Relaxed structures: Si0.125Ge0.875/Si0.8125Ge0.1875 on Si0.375Ge0.625(001)

Each layer is strained to the substrate's lattice, and an alloy is one quasirandom cell.

A superlattice of the two layers (Ge50Si46), relaxed in r2SCAN:
96
Lattice="7.8743 0 0 0 7.8743 0 0 0 33.1536" pbc="T T T"
Si 0.028 0.002 0.722
Ge 0.015 3.933 0.696
Ge 3.922 3.941 0.675
Ge 3.909 7.869 0.703
Si 1.95 -0.001 2.099
Ge 5.927 0.005 2.095
Ge 1.975 3.938 2.13
Ge 5.899 3.932 2.103
Ge 1.995 1.935 3.522
Ge 5.879 1.966 3.541
Ge 1.964 5.94 3.512
Ge 5.91 5.908 3.521
Ge 0.003 1.965 4.937
Si 3.933 1.961 4.936
Ge 3.935 5.915 4.939
Ge 0.002 5.91 4.955
Ge 3.939 0.03 6.345
Ge 3.934 3.909 6.339
Ge 7.873 0.01 6.377
Ge 0.004 3.929 6.371
Ge 1.978 0.011 7.787
Ge 5.897 0.012 7.789
Ge 1.974 3.927 7.793
Ge 5.901 3.927 7.795
Ge 1.993 1.966 9.237
Ge 5.882 1.961 9.242
Ge 1.969 5.91 9.204
Ge 5.907 5.916 9.211
Si 3.935 1.964 10.63
Ge 3.934 5.912 10.629
Ge 0.004 1.938 10.652
Ge 0.005 5.937 10.653
Ge 3.909 0.03 12.041
Ge 3.941 3.908 12.018
Ge 7.87 3.932 12.05
Si 0.027 0.007 12.068
Si 1.951 0.012 13.437
Ge 5.926 0.01 13.432
Ge 1.977 3.925 13.451
Ge 5.896 3.927 13.47
Ge 1.97 5.933 14.824
Ge 1.989 1.941 14.87
Ge 5.884 1.955 14.9
Ge 5.904 5.92 14.865
Ge 0.007 1.964 16.303
Si 3.929 1.957 16.287
Ge 0.014 5.912 16.281
Ge 3.922 5.919 16.279
Si 3.905 0.023 17.645
Si 3.949 3.916 17.621
Si 7.862 3.943 17.656
Si 0.031 7.869 17.668
Si 1.974 0.003 19.02
Ge 1.977 3.933 19.013
Si 5.897 3.957 18.973
Ge 5.899 7.853 18.988
Si 1.972 1.946 20.381
Ge 5.902 1.997 20.373
Si 1.978 5.927 20.37
Si 5.896 5.878 20.353
Si 0.023 1.969 21.72
Si 3.913 1.969 21.734
Si 3.943 5.904 21.704
Si 7.868 5.903 21.679
Si 0.003 3.946 23.029
Si 3.942 7.865 23.049
Si 7.869 7.863 23.027
Si 3.934 3.944 23.05
Si 5.915 3.938 24.377
Si 1.96 3.967 24.36
Si 1.96 7.844 24.361
Si 5.915 7.872 24.378
Ge 1.941 1.974 25.709
Si 5.932 1.965 25.709
Si 1.943 5.9 25.709
Si 5.93 5.908 25.708
Ge 3.966 1.972 27.098
Si 7.847 1.97 27.09
Si 0.001 5.904 27.062
Ge 3.934 5.902 27.069
Si 7.846 3.946 28.408
Si 0.022 7.866 28.401
Si 3.914 7.865 28.449
Si 3.964 3.947 28.465
Ge 1.952 3.938 29.79
Si 5.921 3.969 29.792
Ge 5.916 7.841 29.769
Si 1.957 7.872 29.778
Si 1.958 1.938 31.142
Si 1.956 5.935 31.145
Ge 5.917 1.983 31.157
Si 5.92 5.893 31.169
Si 0.033 1.936 32.513
Si 3.906 1.96 32.477
Si 0.01 5.936 32.507
Si 3.929 5.913 32.459
